Relaxed structures from a DFT study of O on Se's site in free-standing monolayer GeSe (puckered)

They can include metastable forms and reference structures, such as a clean host or a free molecule. Learned potentials proposed many of the starting structures, and made any amorphous part.

A slab (Ge50OSe49, charge -1, net moment 1 μB), relaxed in HSE06:
100
Lattice="18.9911 0 0 0 23.0254 0 0 0 19" pbc="T T F"
Se 1.897 21.093 8.046
Ge 0 18.316 8.079
Se 17.098 21.099 8.053
Ge -0.001 4.648 8.234
Ge 0 9.215 8.245
Ge 0 13.783 8.177
Ge 3.822 13.781 8.189
Ge 7.605 13.799 8.222
Ge 11.387 13.798 8.221
Ge 15.17 13.779 8.189
Se 1.932 16.611 8.202
Se 17.059 16.611 8.203
Ge 3.811 18.393 8.181
Ge 7.602 18.388 8.181
Ge 11.391 18.389 8.182
Ge 15.182 18.393 8.182
Ge 3.722 22.937 8.172
Ge 15.272 22.942 8.177
Ge 7.57 22.985 8.237
Ge 11.422 22.986 8.238
Ge 3.752 4.547 8.265
Ge 7.558 4.485 8.286
Ge 11.432 4.485 8.287
Ge 15.239 4.548 8.265
Ge 3.826 9.2 8.254
Ge 7.62 9.155 8.263
Ge 11.37 9.155 8.263
Ge 15.165 9.201 8.254
Se 5.72 12.05 8.329
Se 13.271 12.048 8.329
Se 1.91 12.053 8.306
Se 9.496 12.06 8.34
Se 17.082 12.053 8.305
Se 5.721 16.64 8.264
Se 13.272 16.641 8.265
Se 9.497 16.652 8.293
Se 5.679 21.245 8.285
Se 13.315 21.248 8.286
Se 9.496 21.272 8.306
Se 5.631 2.782 8.395
Se 9.495 2.78 8.392
Se 13.36 2.783 8.397
Se 1.828 2.899 8.412
Se 17.162 2.899 8.414
Se 9.495 7.403 8.41
Se 1.913 7.495 8.365
Se 5.712 7.451 8.382
Se 13.279 7.452 8.381
Se 17.079 7.495 8.365
Ge 0.006 22.55 8.98
Se 0 18.826 10.524
Ge 1.762 20.686 10.529
Ge 17.227 20.684 10.534
Se 3.593 0.415 10.62
Se 15.397 0.418 10.624
Se 0 14.38 10.613
Se 3.809 14.374 10.629
Se 15.182 14.373 10.629
Se 3.776 18.92 10.627
Se 15.216 18.923 10.628
Se 7.587 18.955 10.629
Se 11.406 18.957 10.63
Se 7.552 0.468 10.7
Se 11.439 0.469 10.701
Se 7.578 5.087 10.729
Se 11.412 5.087 10.729
Se 0 5.247 10.725
Se 3.797 5.188 10.719
Se 15.193 5.189 10.719
Se 0 9.802 10.692
Se 3.81 9.795 10.702
Se 7.607 9.773 10.704
Se 11.384 9.772 10.705
Se 15.181 9.794 10.702
Se 7.598 14.383 10.667
Se 11.394 14.383 10.667
Ge 1.911 16.118 10.668
Ge 5.694 16.133 10.72
Ge 13.298 16.131 10.721
Ge 17.081 16.117 10.668
Ge 5.644 20.672 10.736
Ge 13.347 20.675 10.737
Ge 5.517 2.095 10.821
Ge 13.472 2.097 10.823
Ge 9.495 2.178 10.835
Ge 1.933 6.943 10.825
Ge 5.714 6.867 10.833
Ge 13.277 6.869 10.832
Ge 17.058 6.944 10.825
Ge 1.908 11.532 10.768
Ge 5.719 11.516 10.787
Ge 9.496 11.512 10.796
Ge 13.272 11.515 10.787
Ge 17.084 11.531 10.768
Ge 9.496 16.116 10.751
Ge 9.496 20.678 10.75
O 0 1.655 10.925
Ge 9.495 6.794 10.855
Ge 1.636 2.438 10.953
Ge 17.356 2.44 10.954

A slab (Ge50OSe49, charge -1, net moment 1 μB), relaxed in HSE06:
100
Lattice="18.9911 0 0 0 23.0254 0 0 0 19" pbc="T T F"
Ge -0.001 4.631 8.076
Ge -0.001 0.09 8.153
Se 1.893 2.898 8.16
Se 17.097 2.898 8.163
Ge 3.835 4.593 8.211
Ge 15.155 4.595 8.21
Ge 3.785 22.949 8.191
Ge 15.206 22.952 8.193
Se 5.685 2.813 8.334
Se 13.307 2.812 8.335
Ge 7.611 4.553 8.281
Ge 11.384 4.554 8.282
Se 1.918 7.488 8.325
Se 17.073 7.488 8.323
Ge -0.001 9.209 8.253
Ge 3.851 9.196 8.287
Ge 7.622 9.165 8.34
Ge 11.372 9.167 8.341
Ge 15.139 9.197 8.287
Ge -0.001 13.782 8.304
Ge 3.839 13.784 8.323
Ge 15.152 13.785 8.323
Ge -0.001 18.342 8.267
Ge 3.801 18.399 8.311
Ge 15.189 18.399 8.31
Ge 7.592 23.001 8.288
Ge 11.403 23.004 8.29
Se 9.497 2.784 8.37
Se 5.714 7.422 8.415
Se 9.497 7.39 8.435
Se 13.278 7.421 8.414
Se 5.731 12.045 8.449
Se 13.26 12.045 8.448
Se 1.915 12.059 8.4
Se 17.076 12.058 8.4
Ge 7.626 13.805 8.36
Ge 11.367 13.807 8.361
Se 1.915 16.629 8.411
Se 17.076 16.627 8.41
Ge 7.609 18.439 8.356
Ge 11.385 18.439 8.356
Se 5.691 21.226 8.372
Se 13.301 21.226 8.373
Se 1.832 21.297 8.402
Se 9.497 21.258 8.414
Se 17.158 21.297 8.402
Se 9.496 12.037 8.477
Se 5.7 16.687 8.462
Se 9.496 16.675 8.475
Se 13.292 16.684 8.462
O 0.001 0.893 9.913
Ge 1.509 2.07 10.515
Ge 17.48 2.072 10.518
Se 3.659 0.523 10.611
Se 15.333 0.525 10.612
Se 0.001 5.125 10.556
Se 7.546 0.554 10.732
Se 11.446 0.556 10.734
Se 3.75 5.077 10.674
Se 7.576 5.083 10.74
Se 11.415 5.084 10.741
Se 15.243 5.079 10.673
Se 0.001 9.721 10.716
Se 3.794 9.716 10.746
Se 15.198 9.719 10.745
Se 0 18.901 10.715
Ge 5.577 2.27 10.782
Ge 9.495 2.258 10.827
Ge 13.415 2.27 10.783
Ge 1.878 6.867 10.759
Ge 17.117 6.867 10.757
Se 7.595 9.719 10.792
Se 11.396 9.721 10.792
Ge 1.891 11.479 10.844
Ge 17.103 11.478 10.845
Se 0.001 14.317 10.761
Se 3.8 14.332 10.776
Se 15.192 14.334 10.776
Se 7.594 14.385 10.808
Se 11.396 14.385 10.809
Se 3.756 18.994 10.762
Se 7.576 19.031 10.797
Se 11.416 19.03 10.798
Se 15.236 18.995 10.76
Ge 1.848 20.701 10.847
Ge 17.145 20.7 10.847
Ge 5.645 20.758 10.838
Ge 13.346 20.756 10.839
Ge 5.647 6.811 10.856
Ge 9.494 6.802 10.878
Ge 13.343 6.809 10.856
Ge 9.494 11.445 10.924
Ge 5.681 11.457 10.893
Ge 13.31 11.457 10.893
Ge 1.889 16.082 10.863
Ge 5.669 16.097 10.909
Ge 9.494 16.118 10.924
Ge 13.322 16.096 10.91
Ge 17.105 16.081 10.863
Ge 9.495 20.752 10.877

A slab (Ge50OSe49, charge -1, net moment 1 μB), relaxed in HSE06:
100
Lattice="18.9911 0 0 0 23.0254 0 0 0 19" pbc="T T F"
Ge 0.01 22.871 7.799
Se 1.933 21.203 8.047
Ge -0.002 18.366 8.129
Ge 0.015 13.768 8.236
Ge 15.191 13.76 8.244
Ge 3.81 18.446 8.204
Ge 7.629 18.414 8.237
Ge 11.435 18.362 8.204
Ge 15.22 18.37 8.194
Se 5.777 21.214 8.239
Ge 7.672 22.949 8.242
Ge 15.223 0.027 8.302
Ge 3.792 9.133 8.346
Ge 7.538 9.109 8.333
Ge 0.018 9.174 8.33
Ge 11.322 9.18 8.316
Ge 15.176 9.215 8.316
Ge 3.806 13.794 8.251
Ge 7.576 13.835 8.279
Ge 11.38 13.808 8.273
Se 9.534 16.633 8.294
Se 13.342 16.631 8.329
Se 17.09 16.614 8.278
Se 1.926 16.68 8.288
Se 5.695 16.703 8.335
Se 9.563 21.214 8.322
Se 13.336 21.273 8.323
Se 17.1 21.272 8.286
Ge 3.872 22.988 8.291
Ge 11.429 22.977 8.257
Ge 7.512 4.502 8.41
Ge 18.984 4.501 8.365
Ge 11.389 4.566 8.37
Ge 15.192 4.591 8.354
Se 13.248 7.498 8.429
Se 17.078 7.491 8.449
Se 13.271 12.045 8.376
Se 17.106 12.037 8.374
Se 1.915 12.052 8.389
Se 5.703 12.079 8.41
Se 9.464 12.1 8.401
Se 5.634 2.735 8.542
Se 9.481 2.839 8.465
Se 13.3 2.854 8.489
Ge 3.655 4.372 8.493
Se 1.901 7.431 8.5
Se 5.654 7.378 8.521
Se 9.448 7.408 8.484
Se 1.739 2.703 8.642
Se 17.056 2.872 8.562
Ge 0.807 0.749 10.144
Ge 1.824 20.799 10.52
Se 0.008 18.941 10.56
Se 3.743 19.102 10.645
Se 7.672 0.397 10.72
Se 11.418 0.466 10.726
Se 0.018 14.393 10.674
Se 3.799 14.416 10.688
Se 11.401 14.399 10.715
Se 15.212 14.353 10.688
Se 7.588 14.454 10.72
Ge 17.101 16.108 10.742
Se 7.627 18.93 10.668
Se 11.459 18.912 10.652
Se 15.253 18.985 10.65
Ge 17.15 20.701 10.732
Ge 5.667 20.825 10.723
Se 3.867 0.187 10.769
Se 15.223 0.448 10.762
Se 11.38 5.157 10.814
Se 18.938 5.198 10.818
Se 15.139 5.257 10.795
Se 0.004 9.792 10.774
Se 3.799 9.795 10.781
Se 7.573 9.782 10.762
Se 11.352 9.801 10.757
Se 15.173 9.804 10.764
Ge 13.264 11.529 10.835
Ge 17.092 11.521 10.84
Ge 1.903 16.145 10.752
Ge 13.319 16.098 10.789
Ge 5.687 16.175 10.79
Ge 9.507 16.179 10.763
Ge 9.529 20.617 10.78
Ge 13.332 20.697 10.769
Ge 9.511 2.172 10.892
Ge 13.343 2.156 10.92
Se 3.746 5.083 10.903
Se 7.557 5.081 10.854
Ge 9.446 6.832 10.941
Ge 13.245 6.947 10.889
Ge 17.075 6.945 10.915
Ge 1.904 11.523 10.854
Ge 5.692 11.522 10.866
Ge 9.457 11.525 10.855
Ge 5.638 1.969 10.959
Ge 5.641 6.797 10.982
Ge 1.876 6.855 10.964
Ge 17.06 2.437 11.119
O 18.582 1.485 11.201

A slab (Ge50OSe49), relaxed in HSE06:
100
Lattice="18.9911 0 0 0 23.0254 0 0 0 19" pbc="T T F"
Se 1.705 22.017 7.47
Ge 3.838 0.159 7.929
Ge 0.005 4.644 8.235
Ge 7.6 22.974 8.245
Se 1.919 2.972 8.251
Ge 3.823 4.678 8.306
Ge 3.627 18.454 8.299
Se 5.678 21.268 8.272
Se 17.195 2.802 8.362
Se 5.703 2.909 8.397
Ge 11.481 4.5 8.396
Ge 15.275 4.499 8.364
Ge 7.639 4.596 8.395
Ge 3.84 9.218 8.432
Ge 18.987 9.253 8.444
Ge 7.587 13.823 8.442
Ge 7.525 18.529 8.426
Ge 11.479 23.004 8.421
Se 13.399 2.74 8.485
Se 9.536 2.823 8.451
Se 1.912 7.52 8.495
Se 5.731 7.455 8.539
Se 17.08 7.524 8.526
Ge 7.654 9.148 8.452
Ge 11.415 9.137 8.469
Ge 15.165 9.22 8.471
Ge 3.818 13.79 8.476
Ge 11.367 13.846 8.488
Ge 15.169 13.812 8.51
Ge 18.984 13.801 8.519
Ge 11.388 18.471 8.474
Se 9.538 21.283 8.481
Ge 15.399 22.958 8.493
Se 9.537 7.386 8.579
Se 13.318 7.428 8.597
Se 1.905 12.07 8.59
Se 5.727 12.058 8.584
Se 9.482 12.107 8.613
Se 13.257 12.102 8.613
Se 17.073 12.075 8.618
Se 1.863 16.605 8.649
Se 13.295 16.714 8.628
Se 5.589 16.821 8.584
Se 9.461 16.779 8.575
Ge 15.205 18.416 8.567
Se 13.414 21.28 8.59
Se 17.097 16.674 8.685
Ge 0.008 18.379 8.696
Se 17.337 21.191 8.813
Ge 0.583 22.06 9.529
O 0.203 0.784 10.12
Se 3.624 0.455 10.432
Ge 1.654 2.066 10.599
Se 7.526 0.543 10.707
Ge 17.627 1.978 10.695
Se 0.022 5.153 10.721
Se 3.558 19.301 10.686
Ge 5.557 2.216 10.802
Se 3.785 5.131 10.789
Se 15.276 5.056 10.824
Ge 5.564 20.938 10.752
Se 15.423 0.544 10.896
Se 11.449 0.565 10.866
Ge 9.475 2.256 10.898
Ge 13.431 2.265 10.949
Se 11.453 5.017 10.863
Se 7.605 5.074 10.867
Ge 1.903 6.879 10.931
Se 3.825 9.741 10.897
Se 7.628 9.712 10.905
Se 11.389 9.743 10.917
Se 0.006 9.756 10.913
Se 15.172 9.764 10.931
Se 3.836 14.334 10.93
Se 11.336 14.437 10.936
Se 7.551 14.481 10.88
Se 7.477 19.141 10.853
Se 11.364 19.069 10.922
Ge 5.699 6.83 10.983
Ge 9.541 6.764 11.02
Ge 13.356 6.754 11.027
Ge 17.127 6.851 10.953
Ge 1.919 11.476 11.038
Ge 5.733 11.458 11.033
Se 0.006 14.335 10.99
Se 15.152 14.353 10.968
Ge 5.642 16.173 11.031
Ge 9.451 16.208 11.019
Se 15.141 18.942 11.037
Ge 9.436 20.811 10.953
Ge 9.496 11.467 11.056
Ge 13.271 11.49 11.06
Ge 17.084 11.482 11.064
Ge 17.072 16.043 11.133
Ge 1.928 16.051 11.098
Ge 13.263 16.12 11.078
Ge 13.284 20.767 11.051
Se 18.94 18.804 11.212
Ge 17.056 20.558 11.258
Ge 1.617 20.688 11.53

A slab (Ge50OSe49, charge -2), relaxed in HSE06:
100
Lattice="18.9911 0 0 0 23.0254 0 0 0 19" pbc="T T F"
Ge 18.906 22.972 7.707
Ge 7.676 18.298 8.136
Ge 11.461 18.267 8.114
Ge 11.427 13.738 8.201
Ge 15.25 13.724 8.204
Ge 7.585 13.849 8.244
Se 9.596 16.509 8.179
Se 5.735 16.619 8.19
Ge 15.222 18.39 8.174
Ge 11.388 22.962 8.235
Ge 15.162 0.018 8.303
Ge 7.507 9.129 8.343
Ge 11.346 9.192 8.312
Ge 15.245 9.17 8.323
Se 13.351 11.986 8.318
Se 9.486 12.052 8.316
Ge 0.028 13.807 8.25
Ge 3.789 13.868 8.264
Se 13.383 16.579 8.257
Se 17.146 16.734 8.316
Se 1.888 16.789 8.321
Ge 3.851 18.488 8.27
Ge 0.027 18.57 8.292
Se 5.805 21.138 8.295
Se 9.558 21.186 8.304
Se 1.907 21.319 8.303
Se 13.283 21.265 8.301
Se 17.031 21.298 8.318
Ge 7.644 22.887 8.271
Ge 11.367 4.62 8.391
Ge 15.233 4.563 8.393
Se 13.28 7.492 8.428
Ge 0.062 9.12 8.37
Ge 3.767 9.11 8.385
Se 17.159 12.02 8.372
Se 1.919 12.095 8.411
Se 5.667 12.127 8.384
Se 9.46 2.892 8.499
Se 13.271 2.904 8.501
Ge 0.095 4.251 8.493
Ge 7.477 4.519 8.474
Se 9.435 7.447 8.489
Se 17.139 7.429 8.494
Ge 3.9 22.972 8.452
Se 5.636 2.709 8.647
Se 1.919 7.377 8.592
Se 5.637 7.378 8.571
Se 17.043 2.779 8.657
Ge 3.566 4.19 8.651
Se 1.755 2.417 8.981
Ge 0.44 0.373 10.14
Se 11.452 14.306 10.637
Se 15.253 14.345 10.638
Se 7.721 18.758 10.58
Se 11.463 18.817 10.564
Se 15.192 18.976 10.627
Se 7.714 0.38 10.748
Se 11.378 0.471 10.703
Se 11.377 9.822 10.74
Se 0.021 14.448 10.676
Se 7.609 14.432 10.665
Se 3.794 14.515 10.686
Ge 13.337 16.044 10.713
Ge 9.543 16.098 10.66
Ge 5.693 16.282 10.67
Se 3.884 18.892 10.688
Se 18.986 19.122 10.723
Ge 9.547 20.495 10.736
Ge 13.271 20.643 10.736
Se 15.085 0.436 10.774
Se 11.375 5.221 10.833
Se 15.149 5.245 10.826
Se 0.035 9.802 10.797
Se 3.803 9.839 10.796
Se 7.566 9.843 10.752
Se 15.222 9.781 10.76
Ge 13.316 11.523 10.784
Ge 17.123 11.518 10.837
Ge 5.685 11.585 10.838
Ge 9.478 11.574 10.776
Ge 17.108 16.147 10.753
Ge 1.904 16.245 10.76
Ge 5.727 20.6 10.769
Ge 17.067 20.74 10.78
Ge 1.789 21.21 10.837
Se 4.007 0.077 10.923
Ge 9.498 2.17 10.914
Ge 13.263 2.171 10.925
Se 7.565 5.132 10.909
Se 18.958 5.112 10.903
Ge 9.446 6.898 10.949
Ge 13.276 6.972 10.889
Ge 1.909 11.558 10.867
Se 3.764 5.06 11.014
Ge 5.629 6.811 11.034
Ge 17.118 6.884 10.958
Ge 5.69 1.923 11.06
Ge 1.869 6.79 11.057
Ge 16.952 2.3 11.217
O 18.371 1.215 11.293

A slab (Ge50OSe49, charge -2), relaxed in HSE06:
100
Lattice="18.9911 0 0 0 23.0254 0 0 0 19" pbc="T T F"
Ge 0 18.382 8.117
Se 1.929 21.111 8.082
Se 17.06 21.108 8.08
Ge 0.001 4.709 8.228
Ge 0.001 9.255 8.249
Ge 0.001 13.841 8.21
Ge 3.805 13.838 8.213
Ge 7.599 13.8 8.211
Ge 11.392 13.8 8.21
Ge 15.186 13.837 8.211
Se 5.742 16.592 8.223
Se 13.249 16.59 8.223
Se 1.913 16.655 8.232
Se 17.079 16.655 8.231
Ge 7.623 18.32 8.165
Ge 11.369 18.319 8.165
Ge 3.77 22.926 8.196
Ge 15.222 22.924 8.192
Ge 7.578 4.536 8.288
Ge 11.413 4.537 8.285
Ge 3.768 4.612 8.272
Ge 15.224 4.613 8.269
Ge 3.82 9.245 8.256
Ge 7.61 9.239 8.271
Ge 11.381 9.24 8.269
Ge 15.172 9.246 8.254
Se 9.495 12.026 8.264
Se 1.905 12.096 8.308
Se 5.675 12.077 8.306
Se 13.317 12.077 8.304
Se 17.088 12.095 8.307
Se 9.496 16.57 8.264
Ge 3.836 18.41 8.309
Ge 15.156 18.409 8.308
Se 9.496 21.274 8.348
Ge 7.548 22.953 8.287
Ge 11.443 22.954 8.286
Se 9.496 2.819 8.415
Se 5.651 2.851 8.404
Se 13.341 2.852 8.4
Se 1.843 2.971 8.392
Se 17.15 2.972 8.393
Se 1.907 7.531 8.358
Se 5.709 7.505 8.373
Se 9.495 7.499 8.398
Se 13.282 7.506 8.37
Se 17.085 7.532 8.356
Se 5.681 21.207 8.39
Se 13.311 21.206 8.389
Ge 18.988 22.649 8.768
Ge 1.462 20.982 10.528
Ge 17.523 20.979 10.526
Se 3.61 0.493 10.622
Se 15.384 0.493 10.617
Se 7.591 14.317 10.645
Se 11.4 14.316 10.645
Se 0 14.393 10.64
Se 0 18.914 10.553
Se 7.639 18.875 10.621
Se 11.353 18.875 10.62
Se 7.553 0.509 10.73
Se 11.44 0.51 10.728
Se 3.802 5.243 10.726
Se 7.59 5.167 10.723
Se 11.402 5.167 10.72
Se 15.189 5.244 10.723
Se 0 5.287 10.721
Se 0 9.841 10.695
Se 3.798 9.827 10.701
Se 7.595 9.842 10.706
Se 11.397 9.843 10.705
Se 15.194 9.827 10.699
Ge 9.496 11.604 10.731
Se 3.796 14.435 10.653
Se 15.195 14.434 10.652
Ge 9.496 16.011 10.731
Ge 1.902 16.163 10.689
Ge 5.683 16.207 10.698
Ge 13.308 16.206 10.697
Ge 17.089 16.163 10.688
Se 3.886 18.716 10.747
Se 15.106 18.717 10.745
Ge 5.532 2.155 10.828
Ge 13.461 2.155 10.824
Ge 5.716 6.934 10.82
Ge 9.496 6.881 10.84
Ge 13.276 6.935 10.817
Ge 1.929 6.987 10.817
Ge 17.062 6.988 10.815
Ge 1.904 11.572 10.762
Ge 5.701 11.57 10.765
Ge 13.29 11.57 10.763
Ge 17.087 11.572 10.762
Ge 5.643 20.498 10.836
Ge 13.348 20.498 10.834
Ge 9.496 20.614 10.775
O 0.001 1.672 10.869
Ge 9.496 2.206 10.858
Ge 1.633 2.472 10.92
Ge 17.362 2.472 10.92

A slab (Ge50OSe49, charge +2), relaxed in rev-vdW-DF2:
100
Lattice="19.7983 0 0 0 21.4263 0 0 0 19" pbc="T T F"
Se 2.202 20.735 7.495
Se 5.441 2.132 8.044
Se 9.957 2.611 8.13
Se 17.892 2.567 8.107
Se 1.869 2.79 8.113
Ge 8.134 4.469 8.145
Se 9.822 6.671 8.066
Se 1.98 6.891 8.121
Se 13.764 11.123 8.131
Ge 11.989 0.069 8.249
Ge 8.011 0.151 8.221
Se 13.98 2.483 8.182
Ge 12.028 4.299 8.204
Ge 15.938 4.288 8.17
Ge 3.812 4.41 8.168
Ge 19.75 4.497 8.17
Se 13.863 6.848 8.151
Se 5.921 6.905 8.15
Se 17.78 6.947 8.151
Ge 11.91 8.542 8.177
Ge 7.884 8.601 8.167
Ge 3.966 8.677 8.204
Ge 15.825 8.679 8.215
Ge 19.78 8.677 8.205
Se 5.977 11.138 8.171
Se 17.775 11.135 8.169
Se 1.981 11.162 8.196
Se 9.885 11.203 8.193
Ge 7.919 12.941 8.202
Ge 11.833 12.948 8.181
Ge 15.781 12.869 8.207
Se 13.918 15.548 8.214
Se 9.869 15.571 8.191
Ge 3.829 17.204 8.174
Se 5.922 19.781 8.237
Se 9.91 19.761 8.224
Se 13.977 19.774 8.232
Ge 16.072 0.109 8.34
Ge 3.977 12.908 8.267
Ge 19.792 12.897 8.282
Se 1.961 15.322 8.303
Se 17.853 15.432 8.284
Se 5.841 15.546 8.277
Ge 15.894 17.248 8.268
Ge 7.889 17.281 8.307
Ge 11.915 17.32 8.261
Ge 0.023 17.119 8.465
Se 18.306 19.868 8.49
Ge 4.184 0.058 8.597
Ge 0.71 20.634 9.515
O 0.236 0.926 10.182
Ge 18.268 2.02 10.545
Ge 1.695 2.239 10.592
Ge 5.897 2.254 10.623
Se 7.834 4.599 10.638
Ge 9.924 6.402 10.613
Se 7.894 0.524 10.729
Ge 14 2.193 10.718
Ge 9.961 2.256 10.674
Se 3.919 4.741 10.689
Se 11.916 4.676 10.723
Se 15.896 4.694 10.691
Se 19.743 4.825 10.718
Ge 13.934 6.442 10.681
Ge 1.967 6.544 10.651
Ge 5.897 6.471 10.661
Ge 17.781 6.557 10.672
Se 11.794 8.878 10.678
Se 3.978 8.998 10.738
Se 7.953 8.959 10.69
Se 15.756 9.02 10.749
Se 19.787 9.003 10.732
Ge 5.967 10.746 10.692
Ge 9.877 10.715 10.704
Ge 13.786 10.724 10.653
Ge 1.995 10.758 10.713
Ge 17.798 10.758 10.691
Se 15.744 13.207 10.729
Se 7.913 13.363 10.726
Se 11.854 13.381 10.7
Ge 9.887 15.146 10.705
Ge 13.833 15.079 10.725
Se 3.76 17.762 10.694
Ge 9.927 19.425 10.749
Ge 13.906 19.446 10.748
Se 16.013 0.445 10.819
Se 11.927 0.478 10.763
Se 4.005 13.207 10.801
Se 19.759 13.21 10.826
Ge 1.989 14.94 10.82
Ge 17.763 14.93 10.799
Ge 5.924 15.053 10.794
Se 15.895 17.635 10.798
Se 7.864 17.665 10.823
Se 11.907 17.666 10.783
Ge 5.913 19.407 10.805
Se 3.749 0.431 10.92
Se 19.759 17.346 11.04
Ge 17.856 19.247 10.98
Ge 1.76 19.135 11.505

A slab (Ge50OSe49, charge +1, net moment 1 μB), relaxed in r2SCAN+rVV10:
100
Lattice="18.8253 0 0 0 23.1651 0 0 0 19" pbc="T T F"
Se 1.762 21.982 7.49
Ge 3.815 0.094 7.932
Ge 0.017 4.594 7.984
Ge 3.796 4.619 8.049
Se 1.913 2.908 8.089
Ge 15.146 4.484 8.113
Ge 7.582 9.19 8.124
Ge 11.312 9.171 8.136
Ge 0 9.284 8.101
Ge 3.809 9.254 8.099
Ge 15.034 9.251 8.128
Se 5.654 2.846 8.224
Se 17.045 2.772 8.184
Ge 11.381 4.499 8.156
Ge 7.566 4.558 8.153
Se 1.898 7.55 8.167
Se 5.678 7.491 8.232
Se 16.936 7.551 8.198
Ge 3.781 13.904 8.206
Ge 7.516 13.933 8.194
Ge 15.038 13.927 8.25
Ge 11.261 13.953 8.24
Ge 3.609 18.65 8.221
Se 5.661 21.4 8.208
Ge 7.566 23.117 8.18
Se 13.274 2.741 8.3
Se 9.456 2.809 8.267
Se 9.445 7.423 8.274
Se 13.204 7.461 8.288
Se 1.886 12.178 8.289
Se 5.666 12.166 8.286
Se 9.395 12.207 8.324
Se 13.142 12.21 8.307
Se 16.93 12.188 8.308
Ge 18.823 13.917 8.252
Ge 11.383 23.128 8.33
Se 9.363 16.916 8.437
Ge 11.282 18.604 8.389
Ge 7.46 18.677 8.38
Se 9.462 21.406 8.421
Ge 15.254 23.084 8.385
Se 1.844 16.801 8.478
Se 13.166 16.844 8.469
Se 16.947 16.836 8.523
Se 5.546 16.981 8.455
Ge 15.056 18.559 8.456
Se 13.286 21.401 8.519
Ge -0.001 18.558 8.596
Se 17.164 21.328 8.727
Ge 0.564 22.189 9.512
O 0.195 0.807 10.013
Se 3.596 0.462 10.418
Ge 1.639 2.098 10.481
Se 0.028 5.209 10.455
Se 3.754 5.183 10.52
Se 7.478 0.58 10.634
Ge 17.455 2.026 10.552
Se 7.535 5.127 10.612
Se 11.349 5.092 10.613
Se 15.148 5.117 10.564
Ge 1.893 6.937 10.612
Ge 16.981 6.913 10.639
Se 0.006 9.812 10.583
Se 3.782 9.799 10.575
Se 7.551 9.784 10.584
Se 11.293 9.802 10.589
Se 15.05 9.829 10.597
Se 3.532 19.436 10.631
Ge 5.52 2.252 10.671
Ge 9.408 2.309 10.743
Ge 9.451 6.835 10.728
Ge 13.245 6.828 10.736
Ge 5.649 6.889 10.687
Ge 1.899 11.533 10.729
Ge 5.671 11.522 10.727
Ge 13.157 11.548 10.744
Ge 16.942 11.544 10.744
Se 0.01 14.421 10.743
Se 3.787 14.417 10.681
Se 15.021 14.417 10.731
Se 7.482 14.529 10.661
Se 11.235 14.491 10.714
Ge 5.529 21.062 10.711
Se 11.357 0.613 10.763
Se 15.278 0.587 10.776
Ge 13.318 2.323 10.785
Ge 9.413 11.529 10.76
Se 7.415 19.251 10.818
Ge 1.91 16.14 10.914
Ge 5.592 16.227 10.884
Ge 13.144 16.173 10.908
Ge 9.362 16.25 10.87
Se 14.993 19.037 10.942
Se 11.257 19.158 10.852
Ge 9.368 20.918 10.909
Ge 16.92 16.113 10.957
Ge 13.163 20.862 10.991
Se 18.761 18.927 11.123
Ge 16.881 20.676 11.183
Ge 1.593 20.802 11.51

A slab (Ge50OSe49, charge +1, net moment 1 μB), relaxed in rev-vdW-DF2:
100
Lattice="19.7983 0 0 0 21.4263 0 0 0 19" pbc="T T F"
Se 1.984 19.87 7.51
Se 2.036 2.668 7.749
Ge 3.952 0.05 7.84
Se 17.893 2.517 7.882
Se 5.952 2.578 7.913
Ge 0.036 4.353 7.859
Ge 3.984 4.389 7.887
Se 9.932 6.82 7.944
Se 1.987 6.906 7.85
Se 5.977 6.895 7.907
Se 17.807 6.906 7.873
Se 9.933 2.534 7.989
Se 13.954 2.461 8.028
Ge 7.94 4.316 8.008
Ge 11.945 4.257 8.046
Ge 15.922 4.254 7.982
Se 13.869 6.845 7.972
Ge 7.962 8.619 7.992
Ge 11.899 8.595 8.01
Ge 15.823 8.639 8
Ge 3.988 8.656 7.968
Ge 19.791 8.667 7.964
Se 1.987 11.193 7.972
Se 5.958 11.197 7.966
Se 9.884 11.231 8.015
Se 13.825 11.193 7.999
Se 17.798 11.181 7.998
Se 5.955 19.704 7.969
Ge 7.928 0.064 8.081
Ge 15.806 12.936 8.13
Ge 19.788 12.933 8.12
Ge 3.975 12.968 8.087
Ge 7.904 12.998 8.074
Ge 11.846 12.975 8.114
Se 1.924 15.458 8.121
Se 9.897 15.516 8.111
Se 5.829 15.583 8.121
Ge 3.726 17.422 8.077
Se 9.912 19.731 8.101
Ge 11.92 0.06 8.192
Se 13.891 15.511 8.151
Se 17.808 15.456 8.194
Ge 7.844 17.266 8.188
Ge 11.876 17.28 8.226
Se 13.929 19.75 8.192
Ge 15.978 0.073 8.29
Ge 15.846 17.243 8.285
Ge 19.763 17.187 8.415
Se 18.128 19.77 8.519
Ge 0.621 20.466 9.452
O 0.288 0.869 9.87
Ge 1.831 2.133 10.227
Ge 18.371 1.968 10.297
Se 3.813 0.391 10.367
Ge 5.811 2.201 10.421
Se 0.011 4.725 10.404
Se 3.95 4.734 10.428
Ge 1.993 6.497 10.356
Ge 5.929 6.486 10.421
Ge 17.844 6.483 10.379
Ge 9.885 2.222 10.52
Se 7.915 4.701 10.525
Se 15.912 4.685 10.494
Ge 9.916 6.448 10.459
Ge 13.92 6.437 10.483
Se 0.01 8.99 10.503
Se 3.974 8.986 10.504
Se 7.937 8.991 10.518
Se 11.866 8.985 10.533
Se 15.841 8.982 10.537
Ge 13.847 10.741 10.504
Ge 17.819 10.741 10.503
Ge 1.993 10.756 10.475
Ge 5.949 10.761 10.472
Ge 9.899 10.762 10.516
Ge 5.857 19.494 10.507
Se 7.854 0.47 10.59
Ge 13.969 2.21 10.573
Se 11.912 4.675 10.554
Se 3.983 13.252 10.616
Se 7.881 13.343 10.605
Se 11.847 13.307 10.648
Ge 1.991 15.012 10.636
Ge 5.907 15.096 10.612
Ge 9.862 15.102 10.614
Se 3.696 17.82 10.594
Ge 9.854 19.399 10.634
Se 11.902 0.486 10.697
Se 15.989 0.491 10.744
Se 0.009 13.242 10.662
Se 15.785 13.222 10.665
Ge 17.78 14.941 10.704
Ge 13.821 15.029 10.66
Se 11.87 17.645 10.742
Se 7.835 17.675 10.699
Ge 13.838 19.422 10.712
Se 15.809 17.56 10.823
Se 19.722 17.344 11.013
Ge 17.754 19.196 11.001
Ge 1.711 19.147 11.49
